Relaxed structures: BaCdBiF

The outermost plane of Bi on both faces of a (100) film of BaCdBiF was replaced by P, As or Sb. The film has 16 atoms in its cell. They relaxed, at the in-plane lattice that an earlier step gave it.

A (100) film of BaCdBiF, about 9 Å thick (on the ordered crystal's own axes), relaxed in PBEsol:
16
Lattice="4.6299 0 0 0 9.6452 0 0 0 19.9448" pbc="T T F"
Bi 0 1.862 6.26
Cd 2.315 0.294 6.676
F 2.315 4.979 6.75
Ba 0 5.931 6.722
Cd 0 0.148 8.749
Bi 2.315 7.817 8.711
Ba 2.315 3.366 8.847
F 0 4.753 8.908
F 2.315 4.892 11.037
Ba 0 6.279 11.097
Bi 0 1.828 11.234
Cd 2.315 9.497 11.196
Ba 2.315 3.715 13.223
F 0 4.666 13.195
Cd 0 9.352 13.269
Bi 2.315 7.783 13.685

A (100) film of BaCdBiF, about 9 Å thick (on the ordered crystal's own axes), relaxed in r2SCAN:
16
Lattice="4.6299 0 0 0 9.6452 0 0 0 19.9448" pbc="T T F"
Bi 0 1.836 6.172
Cd 2.315 0.267 6.607
Ba 0 5.977 6.642
F 2.315 4.982 6.667
Cd 0 0.148 8.711
Bi 2.315 7.819 8.716
Ba 2.315 3.395 8.813
F 0 4.769 8.863
F 2.315 4.876 11.082
Ba 0 6.25 11.131
Bi 0 1.826 11.229
Cd 2.315 9.497 11.234
Ba 2.315 3.668 13.302
F 0 4.663 13.278
Cd 0 9.378 13.337
Bi 2.315 7.809 13.773

A (100) film of BaCdBiF, about 9 Å thick (on the ordered crystal's own axes), with P for the outermost Bi, relaxed in PBEsol:
16
Lattice="4.6299 0 0 0 9.6452 0 0 0 20.4268" pbc="T T F"
Cd 2.315 0.74 6.886
Ba 0 5.492 6.951
P 0 1.918 7.128
F 2.315 4.693 7.068
Bi 2.315 7.943 8.626
Cd 0 0.169 9.101
Ba 2.315 3.218 9.274
F 0 4.683 9.26
F 2.315 4.962 11.167
Ba 0 6.427 11.152
Cd 2.315 9.477 11.326
Bi 0 1.702 11.8
P 2.315 7.727 13.299
F 0 4.952 13.359
Ba 2.315 4.153 13.476
Cd 0 8.905 13.541

A (100) film of BaCdBiF, about 9 Å thick (on the ordered crystal's own axes), with P for the outermost Bi, relaxed in r2SCAN:
16
Lattice="4.6299 0 0 0 9.6452 0 0 0 20.4268" pbc="T T F"
Cd 2.315 0.722 6.811
Ba 0 5.577 6.881
P 0 1.897 7.045
F 2.315 4.716 6.981
Bi 2.315 7.932 8.644
Cd 0 0.157 9.053
Ba 2.315 3.259 9.223
F 0 4.708 9.212
F 2.315 4.937 11.215
Ba 0 6.386 11.203
Cd 2.315 9.489 11.374
Bi 0 1.714 11.783
F 0 4.929 13.446
P 2.315 7.748 13.382
Ba 2.315 4.068 13.546
Cd 0 8.923 13.616

A (100) film of BaCdBiF, about 9 Å thick (on the ordered crystal's own axes), with As for the outermost Bi, relaxed in PBEsol:
16
Lattice="4.6299 0 0 0 9.6452 0 0 0 20.4268" pbc="T T F"
Cd 2.315 0.627 6.873
As 0 1.928 6.991
Ba 0 5.612 6.953
F 2.315 4.772 7.053
Bi 2.315 7.911 8.697
Cd 0 0.165 9.083
Ba 2.315 3.254 9.226
F 0 4.703 9.233
F 2.315 4.942 11.194
Ba 0 6.392 11.201
Cd 2.315 9.48 11.344
Bi 0 1.734 11.73
F 0 4.874 13.374
As 2.315 7.717 13.436
Ba 2.315 4.033 13.474
Cd 0 9.018 13.554

A (100) film of BaCdBiF, about 9 Å thick (on the ordered crystal's own axes), with As for the outermost Bi, relaxed in r2SCAN:
16
Lattice="4.6299 0 0 0 9.6452 0 0 0 20.4268" pbc="T T F"
Cd 2.315 0.611 6.8
As 0 1.911 6.914
Ba 0 5.668 6.877
F 2.315 4.781 6.971
Bi 2.315 7.905 8.707
Cd 0 0.156 9.038
Ba 2.315 3.288 9.186
F 0 4.723 9.188
F 2.315 4.922 11.239
Ba 0 6.357 11.241
Cd 2.315 9.489 11.389
Bi 0 1.74 11.72
Ba 2.315 3.977 13.55
F 0 4.864 13.456
As 2.315 7.734 13.513
Cd 0 9.034 13.626

A (100) film of BaCdBiF, about 9 Å thick (on the ordered crystal's own axes), with Sb for the outermost Bi, relaxed in PBEsol:
16
Lattice="4.6299 0 0 0 9.6452 0 0 0 20.4268" pbc="T T F"
Sb 0 1.896 6.68
Cd 2.315 0.4 6.882
Ba 0 5.786 6.944
F 2.315 4.9 7.029
Bi 2.315 7.845 8.846
Cd 0 0.15 9.039
Ba 2.315 3.321 9.149
F 0 4.732 9.182
F 2.315 4.913 11.245
Ba 0 6.324 11.277
Cd 2.315 9.495 11.388
Bi 0 1.8 11.581
F 0 4.745 13.398
Ba 2.315 3.859 13.483
Cd 0 9.245 13.545
Sb 2.315 7.749 13.747

A (100) film of BaCdBiF, about 9 Å thick (on the ordered crystal's own axes), with Sb for the outermost Bi, relaxed in r2SCAN:
16
Lattice="4.6299 0 0 0 9.6452 0 0 0 20.4268" pbc="T T F"
Sb 0 1.871 6.59
Cd 2.315 0.369 6.814
F 2.315 4.911 6.948
Ba 0 5.841 6.866
Bi 2.315 7.844 8.858
Cd 0 0.145 8.997
Ba 2.315 3.354 9.11
F 0 4.752 9.137
F 2.315 4.893 11.29
Ba 0 6.291 11.317
Cd 2.315 9.5 11.429
Bi 0 1.802 11.568
F 0 4.734 13.479
Ba 2.315 3.804 13.561
Cd 0 9.276 13.613
Sb 2.315 7.774 13.837
